Relaxed surfaces of Ga2HgSiP4 (Pmn21)

Miller indices refer to the conventional cell with roughly a = 7.7 Å, b = 6.7 Å, c = 6.4 Å. A slab's termination, or an adsorbate's site, needn't be the most stable one. Unless it was free, the lattice is the bulk crystal's, which may come from another functional.

A (110) slab (12 Ga, 6 Hg, 24 P and 6 Si atoms), relaxed in r2SCAN:
48
Lattice="6.3944 0 0 0 10.2423 0 0 0 28.3952" pbc="T T F"
P 0.523 2.45 7.011
P 4.055 10.02 7.425
Hg 2.894 1.975 7.464
Ga 6.178 0.469 7.947
P 0.826 5.843 8.228
Si 0.101 3.779 8.763
P 4.199 3.765 8.846
Ga 3.026 5.744 8.858
P 1.011 9.363 9.385
Si 3.275 9.506 9.439
Ga 0.076 7.27 9.939
P 4.1 7.467 9.909
P 0.877 3.057 10.753
Ga 3.254 2.885 10.85
P 3.894 0.621 11.154
Hg 0.033 0.692 11.198
P 0.696 6.64 12.168
Hg 3.22 6.587 12.167
Ga 0.064 4.375 12.515
P 4.084 4.236 12.606
Ga 3.248 10.204 13.337
P 0.875 10.106 13.444
Si 0.068 8.048 13.819
P 4.2 8.124 13.918
P 1.003 3.467 14.477
Si 3.265 3.543 14.577
P 4.072 1.486 14.951
Ga 0.051 1.387 15.058
P 0.887 7.356 15.79
Ga 3.261 7.216 15.88
Hg 0.023 5.004 16.228
P 3.894 4.952 16.228
P 0.696 0.728 17.241
Hg 3.23 0.657 17.197
Ga 0.057 8.706 17.545
P 4.074 8.535 17.642
P 0.902 4.125 18.486
Ga 3.273 4.322 18.456
Si 0.078 2.086 18.956
P 4.208 2.228 19.01
Ga 6.223 5.848 19.538
P 1.002 7.826 19.55
Si 3.298 7.812 19.633
P 4.023 5.748 20.167
Ga 2.981 0.88 20.448
Hg 6.091 9.616 20.931
P 0.857 1.571 20.971
P 3.72 9.141 21.384

A (230) slab (24 Ga, 12 Hg, 48 P and 12 Si atoms), relaxed in r2SCAN:
96
Lattice="6.3944 0 0 0 26.8934 0 0 0 25.7262" pbc="T T F"
P 0.863 2.803 7.037
P 4.055 7.107 6.973
P 0.537 9.817 7.087
P 4.237 0.587 7.22
Hg 2.914 9.277 7.443
Ga 6.171 7.704 7.624
Ga 3.091 2.537 7.653
Si 6.319 0.975 7.764
P 3.675 23.901 8.679
P 1.019 6.104 8.776
Si 3.283 6.224 8.855
P 0.833 12.931 8.934
P 4.057 17.176 8.935
Ga 0.076 3.973 8.993
P 4.105 4.121 8.95
P 0.578 19.863 9.027
Ga 3.339 26.166 9.034
P 0.918 26.398 9.003
Si 0.109 10.802 9.057
P 4.206 10.786 9.114
Hg 6.018 24.12 9.312
Hg 2.973 19.378 9.422
Ga 3.035 12.726 9.541
Ga 6.188 17.75 9.557
P 1.028 16.157 10.726
P 3.902 7.244 10.783
Si 3.295 16.309 10.83
Ga 3.28 23.072 10.834
Hg 0.041 7.309 10.879
Ga 3.266 9.538 10.919
P 0.887 9.703 10.864
Ga 0.09 13.989 10.906
P 4.11 14.208 10.922
P 4.085 0.43 10.997
Ga 0.062 0.575 10.991
Hg 3.239 2.818 11.007
P 0.713 2.872 11.021
Si 0.071 20.788 10.992
P 4.198 20.895 11.083
P 0.907 22.88 11.06
P 1.022 26.233 12.744
Ga 3.253 6.21 12.812
P 3.9 17.342 12.766
Hg 0.04 17.359 12.766
P 0.889 19.771 12.832
P 4.077 24.203 12.806
Si 3.294 26.295 12.828
Si 0.097 3.985 12.898
P 0.88 6.077 12.921
P 4.086 10.509 12.894
Ga 0.075 10.633 12.865
Ga 3.272 19.647 12.862
Ga 0.056 24.071 12.915
P 4.219 4.047 12.982
P 0.703 12.938 12.961
Hg 3.238 12.922 12.96
P 1.001 9.385 14.643
P 3.91 0.515 14.706
Hg 0.042 0.57 14.719
Ga 3.259 2.812 14.735
P 0.888 2.957 14.729
P 4.104 7.401 14.666
Si 3.268 9.493 14.734
P 0.913 16.073 14.805
Ga 3.287 16.291 14.82
Ga 0.069 20.742 14.808
Hg 3.238 22.971 14.847
Ga 0.082 7.208 14.892
Si 0.098 13.971 14.896
P 4.084 20.577 14.862
P 0.705 23.036 14.944
P 4.225 14.124 15
Ga 2.991 12.53 16.17
Ga 6.232 17.554 16.185
Hg 6.171 10.902 16.304
Hg 2.821 6.161 16.414
P 1.009 19.495 16.613
P 4.115 3.883 16.723
Ga 0.142 4.115 16.692
P 3.775 10.418 16.699
Si 3.306 19.478 16.67
Ga 3.273 26.307 16.733
P 0.86 13.105 16.791
P 4.03 17.35 16.793
P 0.907 26.159 16.776
Si 0.086 24.057 16.871
P 4.216 24.176 16.95
P 0.477 6.379 17.047
Si 3.122 2.412 17.963
Ga 6.288 0.85 18.074
Ga 2.974 22.577 18.102
Hg 6.111 21.003 18.283
P 1.04 2.8 18.506
P 3.734 20.464 18.639
P 4.06 0.584 18.689
P 0.858 23.173 18.753

A (120) slab (16 Ga, 8 Hg, 32 P and 8 Si atoms), relaxed in r2SCAN:
64
Lattice="6.3944 0 0 0 16.9436 0 0 0 27.3787" pbc="T T F"
P 4.066 0.62 6.983
P 0.526 3.329 7.359
Hg 2.885 2.686 7.631
Ga 6.165 1.167 7.696
P 4.021 14.289 8.339
P 1.061 16.338 8.517
Si 3.345 16.371 8.729
Ga 6.138 14.537 9.094
Si 0.099 4.084 9.421
P 4.197 4.059 9.471
P 0.832 6.211 9.548
P 4.006 10.453 9.991
Ga 3.035 5.934 10.126
Hg 3.299 12.88 10.301
P 0.749 12.984 10.558
Ga 6.139 10.857 10.655
P 3.898 0.33 10.756
Hg 0.043 0.39 10.786
Ga 3.269 2.592 11.11
P 0.886 2.775 11.086
Ga 0.073 7.06 11.607
P 4.095 7.291 11.654
P 1.022 9.237 11.696
Si 3.288 9.399 11.801
Si 0.071 13.847 12.551
P 4.205 13.848 12.553
P 0.898 15.917 12.726
Ga 3.28 16.004 12.657
P 4.096 3.386 13.178
Ga 0.084 3.508 13.172
P 0.693 5.785 13.529
Hg 3.224 5.773 13.52
P 3.89 10.182 13.85
Hg 0.027 10.194 13.859
Ga 3.281 12.459 14.206
P 0.899 12.581 14.2
P 4.095 0.05 14.653
Ga 0.083 16.906 14.721
P 1.008 2.119 14.825
Si 3.268 2.12 14.827
Si 0.091 6.568 15.578
P 4.219 6.73 15.683
P 0.898 8.676 15.725
Ga 3.27 8.907 15.772
P 4.083 13.192 16.293
Ga 0.072 13.375 16.269
P 0.701 15.637 16.623
Hg 3.24 15.577 16.592
Ga 2.942 5.11 16.723
P 3.946 2.983 16.82
Hg 0.101 3.087 17.078
Ga 6.232 10.033 17.253
P 0.809 5.513 17.388
P 4.029 9.756 17.831
P 1 11.908 17.907
Si 3.297 11.883 17.957
Ga 2.941 1.43 18.285
Si 0.148 16.539 18.65
P 4.258 16.572 18.862
P 0.824 1.678 19.04
Hg 6.082 13.281 19.748
Ga 2.968 14.8 19.683
P 3.724 12.638 20.02
P 0.869 15.347 20.396

A (010) slab (8 Ga, 4 Hg, 16 P and 4 Si atoms), relaxed in r2SCAN:
32
Lattice="6.3944 0 0 0 7.7927 0 0 0 25.2533" pbc="T T F"
P 3.988 1.784 6.901
P 3.988 6.009 6.901
Ga 6.112 1.889 7.653
Ga 6.112 5.903 7.653
P 1.043 0 7.871
Si 3.333 0 8.065
Hg 3.293 3.896 8.114
P 0.735 3.896 8.365
Hg 0.014 0 10.331
P 3.877 0 10.282
Si 0.056 3.896 10.536
P 4.193 3.896 10.574
Ga 3.268 1.944 11.501
P 0.887 2.073 11.532
P 0.887 5.72 11.532
Ga 3.268 5.848 11.501
P 4.084 1.824 13.721
P 4.084 5.969 13.721
Ga 0.07 1.952 13.752
Ga 0.07 5.841 13.752
P 0.996 0 14.68
Si 3.254 0 14.717
Hg 3.211 3.896 14.923
P 0.68 3.896 14.971
P 3.932 0 16.888
Hg 0.096 0 17.139
Si 0.136 3.896 17.189
P 4.24 3.896 17.382
Ga 2.915 2.007 17.6
Ga 2.915 5.786 17.6
P 0.79 2.112 18.353
P 0.79 5.68 18.353
